Relaxed structures from a DFT study of VC (Fm-3m)

They can include metastable forms and reference structures, such as a clean host or a free molecule. Learned potentials proposed many of the starting structures, and made any amorphous part.

A crystal (1 C and 1 V atoms), relaxed in rev-vdW-DF2:
2
Lattice="0 2.0716 2.0716 2.0716 0 2.0716 2.0716 2.0716 0" pbc="T T T"
V 0 0 0
C 2.072 2.072 2.072
